Relaxed structures: amorphous Sn56Al16Zn16Hf12 oxide

A learned potential made each cell by melting and quenching, and DFT then relaxed it at 0 K.

A cell of the glass, with its volume free (Al6Hf4O63Sn20Zn6), relaxed in r2SCAN+rVV10:
99
Lattice="10.8381 0 0 0 10.8381 0 0 0 10.8381" pbc="T T T"
Sn 4.617 0.041 0.028
O 0.777 5.705 0.029
Zn 7.483 1.625 0.158
O 2.747 10.249 0.428
O 4.426 7.851 0.768
O 10.745 3.454 0.947
O 3.17 3.468 1.027
Hf 9.527 5.227 0.972
Sn 6.005 6.525 0.972
O 7.503 5.066 1.253
O 9.542 7.102 1.338
Sn 8.439 8.767 1.371
O 10.438 0.971 1.765
O 5.478 3.109 1.81
O 8.173 2.133 1.892
Sn 3.383 8.995 2.035
O 4.671 10.578 2.031
O 7.482 10.473 2.052
O 6.9 7.786 2.248
O 1.528 8.627 2.432
Al 8.886 0.52 2.693
Sn 7.227 3.666 2.723
Sn 3.941 4.188 2.745
O 5.263 5.671 2.735
Zn 10.493 2.764 2.763
O 9.636 9.621 2.771
O 2.123 4.908 3.067
O 9.192 4.383 3.173
Zn 6.052 10.383 3.425
O 4.378 8.469 3.705
Zn 6.191 6.996 3.913
Sn 0.343 9.168 3.897
O 8.937 1.142 4.351
O 0.446 2.872 4.473
O 3.776 3.314 4.526
O 6.906 3.86 4.674
O 5.93 1.114 4.753
Sn 1.747 4.324 4.927
O 7.863 6.491 4.878
O 0.683 10.805 4.925
O 7.239 9.54 5.034
Sn 8.977 4.877 5.244
O 1.643 8.199 5.241
O 9.967 8.283 5.246
O 0.106 5.535 5.289
Sn 3.633 7.828 5.432
O 5.378 6.908 5.662
Hf 10.432 1.51 5.804
Sn 5.288 2.795 5.822
O 2.756 5.967 5.763
Sn 7.394 0.513 6.021
Sn 8.141 8.11 6.1
Sn 0.36 7.2 6.518
O 3.578 9.485 6.507
Zn 1.628 10.158 6.637
O 9.353 3.46 6.653
O 2.105 3.593 6.81
O 4.875 4.461 6.94
O 9.08 0.707 6.993
O 6.852 2.289 7.025
O 4.146 1.487 7.068
O 9.317 6.54 7.072
O 1.002 1.183 7.183
Al 5.794 6.072 7.212
O 6.218 10.459 7.479
Hf 3.068 5.21 7.641
O 6.862 7.54 7.693
O 0.503 8.906 7.712
Al 4.425 10.523 7.663
O 7.201 5.09 7.897
O 8.604 9.197 7.853
O 1.271 6.174 8.077
O 4.331 6.692 8.114
Sn 2.515 1.993 8.169
Sn 8.035 3.266 8.343
O 2.803 10.792 8.592
Sn 8.349 6.492 8.88
Al 9.995 9.276 8.95
Hf 6.97 9.398 9.1
O 3.025 3.937 9.263
O 4.823 9.457 9.279
O 10.032 7.542 9.492
O 8.969 1.902 9.622
Al 0.821 6.927 9.619
Zn 3.991 7.661 9.71
O 1.207 2.251 9.804
O 9.062 4.865 9.826
Al 1.919 9.824 9.768
O 0.262 10.421 9.835
O 6.687 3.061 9.891
O 2.068 8.094 9.885
O 4.132 1.731 9.96
O 7.123 7.498 10.289
O 6.524 0.111 10.39
O 8.716 9.644 10.355
Sn 4.877 3.476 10.567
O 4.913 5.433 10.572
Sn 10.51 1.317 10.67
Sn 1.613 3.948 10.81

A cell of the glass, with its volume free (Al6Hf4O63Sn20Zn6), relaxed in r2SCAN+rVV10:
99
Lattice="10.6623 0 0 0 10.6623 0 0 0 10.6623" pbc="T T T"
O 8.666 1.107 0.118
O 10.404 3.117 0.116
O 8.97 6.566 0.204
Zn 8.787 9.712 0.165
O 6.739 9.899 0.228
O 2.866 10.11 0.233
Hf 4.552 3.244 0.314
O 0.658 0.605 0.617
O 2.693 2.5 0.601
O 6.237 7.561 0.62
Sn 4.704 6.308 0.738
O 3.143 7.615 0.972
O 6.204 2.136 1.057
O 0.559 5.615 1.056
Al 0.924 9.595 1.134
Zn 1.538 3.965 1.27
O 7.959 4.612 1.462
O 9.899 9.027 1.52
Sn 9.966 1.798 1.622
Sn 9.436 5.916 2.11
Zn 6.554 8.869 2.106
O 4.787 3.815 2.289
Sn 6.81 3.282 2.665
O 4.631 6.555 2.738
O 1.85 9.542 2.66
O 0.515 3.029 2.843
O 8.119 7.29 2.835
Sn 3.498 8.334 2.865
O 8.615 2.457 3.026
O 4.901 9.676 2.951
O 10.22 0.362 3.094
O 2.511 4.978 3.066
O 0.036 7.144 3.245
Hf 9.445 8.964 3.532
Al 4.478 4.986 3.619
O 7.567 9.725 3.57
O 2.901 1.415 3.703
Zn 4.697 0.733 3.854
O 6.32 4.801 3.998
O 9.141 5.069 3.958
Sn 1.306 0.311 4.115
O 6.173 1.94 4.12
Zn 2.395 3.227 4.13
Sn 1.429 6.185 4.257
Sn 9.886 3.251 4.503
Sn 7.5 6.316 4.553
O 2.72 7.713 4.576
O 5.917 7.541 4.777
O 0.249 9.416 4.903
O 3.83 4.297 5.113
O 0.547 1.844 5.324
O 0.797 4.47 5.321
O 8.626 7.937 5.378
Sn 6.727 9.206 5.433
O 5.295 0.077 5.913
Sn 7.036 1.718 5.95
O 8.592 2.942 5.974
O 2.139 10.603 6.129
O 8.03 10.654 6.053
O 0.998 6.808 6.156
O 7.933 5.708 6.482
Sn 1.287 8.748 6.488
O 3.335 2.1 6.738
Al 4.138 3.731 6.749
O 5.922 3.119 6.838
Sn 1.268 1.715 7.22
Hf 0.866 5.146 7.326
O 6.776 8.351 7.295
Sn 3.896 0.211 7.462
Sn 8.65 7.449 7.478
O 10.274 8.749 7.553
O 2.667 4.438 7.681
Zn 8.987 10.34 7.741
Sn 6.827 4.707 7.786
O 4.893 5.104 7.779
O 2.867 8.951 7.799
O 0.172 3.346 7.903
O 10.386 0.887 8.25
O 9.99 6.086 8.338
O 7.695 1.373 8.369
O 2.367 0.93 8.745
Al 3.5 5.628 8.8
O 5.169 10.083 8.832
O 1.855 6.486 8.892
O 7.226 6.42 8.956
O 8.352 8.91 9.123
Sn 9.393 2.415 9.173
O 8.046 3.988 9.241
O 4.412 7.218 9.344
Hf 6.324 8.424 9.345
O 4.972 2.074 9.422
Sn 2.864 8.498 9.756
Sn 6.561 1.023 10.033
Sn 0.153 6.685 10.085
O 0.896 8.512 10.327
Al 2.191 1.016 10.495
O 3.408 4.956 10.485
Al 7.636 5.358 10.474
O 5.896 4.857 10.609

A cell of the glass, with its volume free (Al6Hf5O64Sn20Zn5), relaxed in r2SCAN+rVV10:
100
Lattice="10.7145 0 0 0 10.7145 0 0 0 10.7145" pbc="T T T"
O 6.232 8.108 0.106
O 0.869 3.425 0.252
Al 1.804 4.986 0.3
O 8.594 9.153 0.293
Sn 10.503 9.969 0.312
O 6.763 0.648 0.47
Sn 9.688 4.391 0.556
O 3.355 7.879 0.563
O 0.351 8.091 0.574
Hf 3.343 10.113 1.013
Sn 6.645 2.534 1.187
O 7.766 4.227 1.271
O 0.485 5.677 1.387
O 2.729 1.168 1.472
O 5.361 5.804 1.503
O 8.78 6.623 1.495
Sn 6.886 9.517 1.46
O -0.001 0.641 1.778
O 4.926 2.971 1.894
Sn 1.296 2.352 1.996
Al 10.452 7.256 2.033
O 2.431 4.087 2.086
O 5.024 9.899 2.163
O 10.179 3.408 2.433
Sn 7.148 5.902 2.494
O 2.163 9.312 2.481
Sn 4.29 4.576 2.842
O 7.018 7.878 2.931
O 9.943 8.865 2.946
O 7.856 10.287 2.938
O 7.459 2.145 3.025
Zn 1.315 5.136 3.259
O 3.13 6.223 3.563
Sn 10.674 0.015 3.667
O 0.487 6.822 3.692
O 5.799 5.436 3.899
O 1.146 1.795 3.99
Sn 8.802 3.246 3.982
O 8.369 5.25 4.042
Sn 2.328 8.081 4.001
Zn 4.973 10.059 4.113
Al 7.457 0.653 4.248
Sn 8.424 8.407 4.281
O 9.221 1.113 4.559
O 3.906 3.651 4.676
O 5.732 0.967 4.751
O 1.205 9.775 4.847
O 4.016 8.704 4.976
O 1.443 4.814 5.272
O 7.474 9.842 5.341
O 6.739 3.409 5.432
O 9.982 3.557 5.504
Zn 3.321 5.408 5.474
Al 0.307 6.384 5.589
O 9.952 7.881 5.633
Sn 6.668 5.423 5.717
O 7.36 7.293 5.742
Sn 1.254 2.826 5.774
Hf 4.996 2.451 5.949
O 1.83 7.379 5.951
O 2.93 1.911 6.422
O 4.801 6.19 6.375
Hf 0.693 9.218 6.733
Sn 4.128 8.018 6.941
O 9.488 9.855 6.963
O 10.322 5.733 7.146
Hf 7.616 8.845 7.166
O 8.399 2.193 7.286
O 2.729 9.401 7.429
O 0.853 0.453 7.508
Sn 9.413 3.916 7.519
O 7.609 4.868 7.505
O 4.942 1.07 7.575
O 0.585 3.148 7.636
O 5.045 3.798 7.69
O 5.735 8.843 7.68
Sn 9.411 0.746 8.038
Hf 2.963 0.6 8.149
O 8.64 7.668 8.45
O 0.481 8.161 8.471
O 7.594 10.538 8.511
Al 6.442 4.253 8.706
Al 10.346 6.617 8.665
O 3.647 7.234 8.772
Zn 3.712 3.643 9.068
Sn 6.018 0.745 9.245
O 2.628 2.147 9.318
Zn 0.688 2.322 9.392
O 9.363 3.349 9.538
O 6.383 5.783 9.64
O 1.191 5.993 9.607
O 6.317 2.788 9.801
Sn 1.967 7.898 9.8
O 4.296 10.635 9.85
O 10.13 0.81 9.876
O 9.326 5.838 9.89
O 1.783 9.949 10.202
Sn 7.967 7.251 10.26
O 3.491 4.969 10.447
Sn 4.735 6.629 10.47

A cell of the glass, with its volume free (Al6Hf4O65Sn21Zn6), relaxed in r2SCAN+rVV10:
102
Lattice="10.7296 0 0 0 10.7296 0 0 0 10.7296" pbc="T T T"
O 1.491 8.716 0.084
O 5.112 4.943 0.166
O 6.446 1.008 0.318
Sn 1.459 0.007 0.745
Hf 8.389 0.45 0.74
Hf 6.264 3.081 0.661
Sn 2.633 3.397 0.699
O 1.101 4.677 0.675
Sn 8.412 6.556 0.841
O 7.474 9.376 0.764
Hf 4.704 0.214 0.902
O 4.392 2.318 0.951
O 3.855 7.484 1.275
O 10.324 10.519 1.336
O 1.426 1.959 1.56
O 8.029 2.394 1.577
Sn 4.942 5.817 1.995
O 6.688 6.915 2.009
O 2.991 10.124 1.988
O 3.342 4.584 2.171
O 9.239 5.32 2.227
O 6.29 4.255 2.41
O 9.175 7.909 2.407
O 5.522 9.919 2.641
Sn 7.23 8.759 2.698
O 1.069 8.114 2.78
Sn 3.021 8.326 2.945
Sn 8.193 3.786 3.047
O 8.423 10.49 2.963
Sn 10.315 9.504 3.08
Al 0.81 2.129 3.236
Zn 10.496 6.473 3.207
O 10.064 2.998 3.665
O 4.151 6.748 3.676
O 0.684 0.461 3.805
O 4.269 1.368 3.787
Zn 2.342 4.723 3.793
Al 4.803 10.52 4.147
O 1.975 2.868 4.274
O 7.596 2.449 4.468
O 1.149 6.018 4.481
Zn 7.727 0.577 4.573
O 7.579 8.368 4.649
O 3.734 9.199 4.631
O 3.977 4.495 5.022
O 8.302 4.759 4.959
O 10.568 9.11 5.005
Sn 3.755 2.554 5.227
Al 4.327 6.139 5.338
O 6.073 10.643 5.376
Sn 9.216 2.986 5.606
Sn 0.543 0.098 5.833
O 9.372 0.86 5.813
O 5.89 6.579 5.895
O 9.632 6.786 5.934
Zn 6.196 8.597 5.982
Zn 9.111 8.68 6.201
O 0.077 3.987 6.34
Sn 7.772 6.179 6.254
Sn 0.65 5.99 6.401
O 2.423 10.704 6.433
O 5.348 2.196 6.52
O 3.181 6.904 6.485
Zn 3.431 8.896 6.68
O 2.772 2.657 7.006
Al 5.706 0.451 7.123
O 7.654 8.02 7.408
O 0.523 1.576 7.546
O 8.515 2.555 7.451
O 5.249 9.412 7.452
O 10.31 9.762 7.451
Al 1.166 3.317 7.688
O 1.878 5.031 7.712
O 7.232 0.114 8.035
O 4.659 4.852 7.975
O 7.663 5.169 7.992
Al 3.38 6.074 8.08
Sn 9.225 0.685 8.155
O 0.388 7.102 8.194
Sn 4.457 2.896 8.271
O 4.423 0.89 8.415
Sn 2.397 0.469 8.457
O 2.578 9.119 8.482
O 10.539 4.084 8.948
O 4.825 7.183 8.858
Sn 8.573 3.623 9.11
Hf 6.766 9.001 9.1
O 6.257 3.229 9.315
Sn 6.111 5.617 9.279
Sn 0.027 8.805 9.316
O 2.653 3.019 9.428
O 0.649 0.115 9.569
O 8.906 9.781 9.583
O 2.612 6.398 9.667
Sn 0.721 5.706 9.781
O 8.972 1.746 9.892
O 7.222 7.183 10.011
Sn 3.428 8.199 10.115
O 5.056 9.434 10.311
O 3.056 0.472 10.428
O 10.058 7.024 10.495
O 7.824 4.688 10.66

A cell of the glass, with its volume free (Al6Hf4O65Sn21Zn6), relaxed in r2SCAN+rVV10:
102
Lattice="10.8545 0 0 0 10.8545 0 0 0 10.8545" pbc="T T T"
O 9.589 10.811 0.115
O 1.95 6.473 0.177
O 7.58 1.918 0.339
Zn 7.148 3.788 0.436
O 10.438 2.894 0.54
Al 0.773 5.107 0.603
O 5.118 2.939 0.756
O 4.99 6.275 0.819
Zn 8.82 6.63 0.907
O 3.838 0.253 0.996
O 6.547 10 1.047
Sn 5.856 1.067 1.121
O 2.039 3.84 1.12
Sn 5.417 8.222 1.09
O 1.208 1.147 1.18
Hf 3.985 4.59 1.363
O 1.211 9.269 1.388
O 7.684 5.226 1.474
O 9.164 8.412 1.503
Al 2.274 10.728 1.77
Sn 1.995 7.408 1.922
Al 10.618 1.993 2.241
O 3.708 8.557 2.23
O 0.386 5.787 2.301
O 8.977 2.642 2.602
Zn 10.234 9.51 2.596
O 3.001 5.807 2.726
Al 6.748 5.813 2.788
O 6.511 7.597 2.832
O 5.753 1.465 3.017
O 5.302 4.837 3.072
O 10.529 0.507 3.279
O 0.86 2.872 3.449
O 2.478 10.828 3.518
O 1.815 7.878 3.886
O 7.935 10.24 3.884
Sn 0.574 4.822 4.09
Sn 8.21 3.233 4.237
O 7.697 5.316 4.173
O 5.121 10.053 4.157
Sn 3.419 9.092 4.288
Sn 4.102 5.775 4.416
Sn 6.71 8.828 4.481
O 10.329 9.095 4.553
Hf 5.099 1.241 4.844
Sn 1.766 1.528 4.752
O 3.506 2.675 4.793
O 4.722 7.593 4.914
Sn 9.466 10.853 5.011
O 6.473 2.826 5.106
O 9.776 4.201 5.053
O 2.254 5.198 5.186
O 10.564 6.399 5.209
O 9.036 1.889 5.612
Sn 0.707 7.993 5.631
Sn 8.647 5.915 5.905
O 7.785 7.859 5.874
O 3.093 0.524 5.973
O 4.615 4.699 5.979
O 0.433 0.596 6.133
O 2.491 8.792 6.124
O 6.181 0.193 6.185
O 1.285 2.992 6.197
Al 2.961 3.793 6.173
Al 6.077 3.866 6.504
O 8.663 10.481 6.844
O 7.331 4.921 6.891
Sn 10.357 2.447 7.103
O 0.21 9.051 7.275
Hf 1.934 10.356 7.321
O 5.674 2.463 7.544
O 9.863 4.248 7.685
O 9.259 6.83 7.665
Sn 9.037 8.815 7.788
Hf 6.919 0.648 7.893
O 3.261 3.882 7.903
O 1.346 6.543 7.962
O 3.971 10.073 7.951
O 8.526 1.845 8.34
Zn 4.435 8.328 8.33
O 4.521 6.535 8.492
Sn 10.547 5.711 8.749
Sn 2.798 5.578 8.923
O 7.443 9.751 8.916
O 0.201 1.76 8.983
Sn 4.815 3.013 9.302
O 1.821 10.241 9.386
O 6.435 4.244 9.547
O 3.13 1.805 9.583
O 5.588 0.929 9.698
O 1.146 4.423 9.677
O 9.748 8.537 9.654
Zn 5.943 6.076 9.844
Sn 3.796 10.698 9.868
Sn 9.289 1.745 10.179
O 3.843 4.538 10.222
O 4.415 8.831 10.303
Zn 0.333 9.616 10.425
Sn 1.484 2.502 10.486
O 10.1 5.736 10.667
O 7.053 7.572 10.722
Sn 8.181 9.301 10.82

A cell of the glass, with its volume free (Al6Hf5O65Sn20Zn6), relaxed in r2SCAN+rVV10:
102
Lattice="10.7073 0 0 0 10.7073 0 0 0 10.7073" pbc="T T T"
O 6.641 2.398 0.008
O 5.843 7.42 0.038
O 3.74 9.508 0.073
O 0.967 3.426 0.289
Sn 7.532 8.618 0.341
O 3.678 3.862 0.391
Al 2.79 0.302 0.52
O 4.25 1.401 0.461
Sn 8.238 3.334 0.635
Sn 2.065 5.171 0.638
O 3.009 6.996 0.59
O 1.363 9.75 0.656
O 0.215 5.962 0.895
O 8.946 9.927 0.881
O 8.846 7.253 0.986
Sn 0.331 1.739 1.125
Zn 5.931 0.721 1.21
Sn 4.634 8.231 1.425
O 6.205 9.549 1.552
Zn 10.633 9.195 1.76
O 2.205 1.347 1.91
O 7.941 4.926 1.85
O 9.67 2.994 2.023
Hf 3.684 2.833 2.237
Al 8.603 0.072 2.403
O 7.468 1.419 2.429
O 2.353 4.431 2.437
O 10.401 0.41 2.523
Sn 9.617 6.295 2.567
O 5.526 3.623 2.784
O 5.402 6.838 2.786
O 4.859 1.257 3.096
O 0.101 7.849 3.144
O 4.011 8.932 3.202
Sn 6.563 5.264 3.32
O 8.261 9.46 3.468
Al 6.346 2.126 3.658
O 10.383 4.976 3.884
O 8.127 6.455 3.945
Zn 3.724 0.016 4.023
O 0.715 2.567 3.996
Sn 9.481 3.089 4.033
O 1.897 10.032 4.052
O 7.467 3.534 4.309
Sn 1.651 4.561 4.303
O 2.338 6.446 4.325
O 3.223 3.205 4.372
Sn 0.56 0.647 4.649
Sn 4.992 7.843 4.6
O 9.282 1.038 4.702
Sn 1.412 8.166 4.732
O 5.803 6.05 5.171
O 6.834 1.346 5.303
Hf 8.393 9.929 5.3
O 6.235 9.24 5.407
O 10.493 9.58 5.55
O 3.989 0.914 5.805
O 3.432 8.396 5.788
Zn 8.224 6.344 5.852
O 9.291 3.253 5.996
Al 7.382 2.977 6.195
O 1.528 1.31 6.332
Hf 3.354 2.842 6.335
O 5.5 3.286 6.296
O 1.359 4.204 6.296
O 0.97 7.438 6.576
O 8.501 8.112 6.585
Sn 5.649 0.372 6.689
O 3.596 5.022 6.819
O 7.626 4.815 6.904
Sn 5.59 5.163 7.054
O 7.581 10.468 7.225
Sn 1.81 5.834 7.477
Zn 10.31 8.523 7.547
Al 3.524 8.738 7.499
O 5.739 7.028 7.752
O 5.059 9.497 7.825
Hf 9.55 3.851 7.856
Sn 6.95 8.581 7.941
O 8.026 2.409 7.952
Sn 1.072 0.676 8.143
O 10.339 5.694 8.052
O 5.55 1.472 8.322
O 2.207 9.704 8.27
O 10.026 10.473 8.325
O 0.317 2.628 8.406
O 3.1 2.629 8.411
O 3.123 7.318 8.553
Sn 8.332 0.735 8.996
O 5.351 4.619 9.018
O 1.915 4.941 9.285
O 8.221 7.671 9.272
Al 1.714 3.112 9.423
O 0.308 7.851 9.392
Zn 4.802 6.415 9.511
Hf 4.898 2.74 9.646
O 7.091 9.993 9.603
O 8.867 4.529 9.833
Sn 9.708 6.403 9.945
O 1.671 1.198 10.034
Sn 2.097 8.43 10.046
O 9.323 1.714 10.518
